Relaxed point defects in NiIr4Ga3 (I4/mmm)

Each is one defect in a periodic cell, named by the atoms that it adds and removes. Nearby atoms may have rearranged, and its site needn't be the most stable one. Unless it was free, the lattice is the bulk crystal's, which may come from another functional.

One Ni vacancy (Ga36Ir48Ni11, net moment 18.8 μB), relaxed in r2SCAN:
95
Lattice="-6.3818 -6.3707 5.9915 -6.3818 6.3707 -5.9915 0 -16.9783 0.0109" pbc="T T T"
Ni -6.382 2.128 -5.983
Ir -6.382 -8.478 -4.49
Ir -6.382 -4.239 -4.486
Ir -6.382 0.009 -4.475
Ir -6.382 4.24 -4.488
Ga -6.382 -10.608 -3.094
Ga -6.382 -6.383 -3.054
Ga -8.504 -12.726 -2.952
Ga -4.26 -12.726 -2.952
Ga -8.504 -8.495 -2.961
Ga -4.26 -8.495 -2.961
Ga -8.51 -4.248 -2.952
Ga -4.254 -4.248 -2.952
Ga -6.382 -2.119 -3.03
Ga -6.382 2.14 -3.045
Ga -8.524 0.006 -2.936
Ga -4.239 0.006 -2.936
Ir -8.506 -14.84 -1.492
Ir -4.258 -14.84 -1.492
Ir -10.627 -12.729 -1.472
Ir -6.382 -12.713 -1.473
Ir -2.137 -12.729 -1.472
Ir -8.498 -10.611 -1.498
Ir -4.266 -10.611 -1.498
Ir -10.635 -8.487 -1.481
Ir -6.382 -8.498 -1.484
Ir -2.129 -8.487 -1.481
Ir -8.504 -6.377 -1.513
Ir -4.259 -6.377 -1.513
Ir -6.382 -4.255 -1.488
Ir -10.628 -4.246 -1.465
Ir -2.136 -4.246 -1.465
Ir -8.51 -2.129 -1.494
Ir -4.254 -2.129 -1.494
Ir -10.624 -0.002 -1.486
Ir -6.382 -0.003 -1.486
Ir -2.14 -0.002 -1.486
Ga -10.669 -14.89 0.004
Ga -2.095 -14.89 0.004
Ga -6.382 -14.848 0.006
Ni -8.502 -12.723 0.009
Ni -4.261 -12.723 0.009
Ga -10.63 -10.607 0.001
Ga -6.382 -10.602 0.011
Ga -2.134 -10.607 0.001
Ni -8.505 -8.489 0.005
Ni -4.259 -8.489 0.005
Ni 0 -8.489 0.005
Ga -10.63 -6.371 0.01
Ga -6.382 -6.377 0
Ga -2.134 -6.371 0.01
Ni -8.502 -4.255 0.002
Ni -4.261 -4.255 0.002
Ga -10.669 -2.089 0.007
Ga -6.382 -2.13 0.005
Ga -2.095 -2.089 0.007
Ni -8.511 0 0
Ni -4.252 0 0
Ir -10.624 -16.976 1.497
Ir -6.382 -16.975 1.497
Ir -2.14 -16.976 1.497
Ir -8.51 -14.849 1.504
Ir -4.254 -14.849 1.504
Ir -10.628 -12.732 1.476
Ir -6.382 -12.723 1.499
Ir -2.136 -12.732 1.476
Ir -8.504 -10.601 1.524
Ir -4.259 -10.601 1.524
Ir -10.635 -8.491 1.492
Ir -6.382 -8.48 1.495
Ir -2.129 -8.491 1.492
Ir -8.498 -6.368 1.509
Ir -4.266 -6.368 1.509
Ir -6.382 -4.265 1.484
Ir -10.627 -4.249 1.483
Ir -2.137 -4.249 1.483
Ir -8.506 -2.138 1.503
Ir -4.258 -2.138 1.503
Ga -8.524 -16.985 2.947
Ga -4.239 -16.985 2.947
Ga -6.382 -14.859 3.041
Ga -8.51 -12.73 2.963
Ga -4.254 -12.73 2.963
Ga -8.504 -8.484 2.972
Ga -4.26 -8.484 2.972
Ga -8.504 -4.252 2.963
Ga -4.26 -4.252 2.963
Ga -6.382 -19.119 3.056
Ga -6.382 -10.595 3.065
Ga -6.382 -6.37 3.104
Ir -6.382 -21.218 4.498
Ir -6.382 -16.988 4.486
Ir -6.382 -12.739 4.497
Ir -6.382 -8.5 4.501
Ni -6.382 -19.107 5.994
